Relaxed surfaces of TiZr3O8 (P1)

Miller indices refer to the conventional cell with roughly a = 5.1 Å, b = 5.1 Å, c = 5.3 Å, alpha = 90.0°, beta = 99.0°, gamma = 90.0°. A slab's termination, or an adsorbate's site, needn't be the most stable one. Unless it was free, the lattice is the bulk crystal's, which may come from another functional.

A (111) slab (32 O, 4 Ti and 12 Zr atoms), relaxed in r2SCAN with the first 20 atoms held:
48
Lattice="7.0535 0 0 -2.9506 6.7057 0 0 0 25.9279" pbc="T T F"
O 3.564 5.792 10.802
Ti 3.446 2.489 11.423
O -0.151 5.056 11.352
Zr 1.631 6.05 11.401
Zr -1.684 6.436 11.445
Zr 0.081 2.939 11.638
O 2.033 3.719 12.082
O 5.009 3.045 12.177
O 3.044 0.791 12.46
O 0.025 1.089 12.619
O -2.047 5.57 13.309
O 2.043 6.101 13.446
O 0.024 3.554 13.706
Ti -0.094 0.25 14.328
O 3.362 2.818 14.257
Zr 5.145 3.811 14.305
Zr 1.829 4.198 14.349
Zr 3.594 0.7 14.543
O 5.546 1.481 14.986
O 1.468 0.806 15.081
O 0.675 3.323 7.446
O 2.95 1.386 7.737
O 4.936 3.961 7.741
O 6.33 0.608 8.087
Zr 1.098 1.563 8.489
Zr 4.657 2.002 8.497
Ti -0.155 4.447 8.563
Zr 3.633 5.217 8.805
O -1.5 6.051 9.139
O 1.471 5.232 9.159
O -0.529 2.962 9.605
O 3.506 3.323 9.717
O 4.443 1.092 10.339
O 1.462 1.648 10.499
O 3.637 5.285 15.338
O 0.605 5.578 15.467
O 1.531 3.315 16.135
O -1.503 3.846 16.272
O 3.536 1.346 16.684
Zr 1.527 1.53 17.166
Zr 5.332 2.128 17.335
Ti 0.522 4.714 17.281
O 6.767 0.567 17.364
Zr 4.143 5.142 17.422
O -1.019 5.96 17.767
O 2.035 5.283 17.94
O 0.217 2.955 18.118
O 4.28 3.406 18.438

A (-111) slab (32 O, 4 Ti and 12 Zr atoms), relaxed in r2SCAN with the first 21 atoms held:
48
Lattice="6.8978 0 0 3.4405 6.468 0 0 0 26.699" pbc="T T F"
O 4.76 6.332 10.995
Zr 3.269 0.819 11.387
Zr 4.998 4.331 11.642
O 6.445 2.829 11.732
Ti 8.182 3.797 11.765
O 6.962 5.261 11.852
Zr 6.656 0.83 11.988
O 2.846 4.886 12.329
O 1.782 1.955 12.458
O 4.675 1.151 13.04
O 5.028 4.471 13.659
O 7.064 0.396 13.941
O 8.011 3.897 14.075
Zr 3.063 4.852 14.466
Zr 1.351 1.896 14.721
O 2.798 0.394 14.811
Ti 4.535 1.362 14.845
O 3.315 2.826 14.932
Zr 6.45 4.863 15.068
O 6.097 2.451 15.408
O 8.473 5.988 15.537
O 1.918 2.917 7.511
O 7.346 5.308 7.782
O 5.071 2.25 7.897
Zr 7.084 3.38 8.34
O 3.319 5.299 8.305
Zr 5.168 0.255 8.546
Zr 3.432 3.227 8.762
O 7.195 1.192 8.89
Ti 4.899 6.261 9.019
O 3.029 0.875 9.244
O 5.387 4.419 9.449
O 8.36 3.684 9.95
O 5.23 0.365 10.538
O 3.811 2.818 10.807
O 4.463 5.217 16.076
O 1.42 2.031 16.699
O 6.887 4.407 16.967
O 4.384 1.484 17.18
Zr 6.38 2.426 17.706
Zr 8.031 5.974 17.684
O 2.552 4.456 17.887
Ti 4.452 5.382 17.91
O 6.523 0.335 18.164
Zr 2.671 2.47 18.193
O 6.023 6.436 18.426
O 4.809 3.639 18.57
O 7.83 2.598 19.115
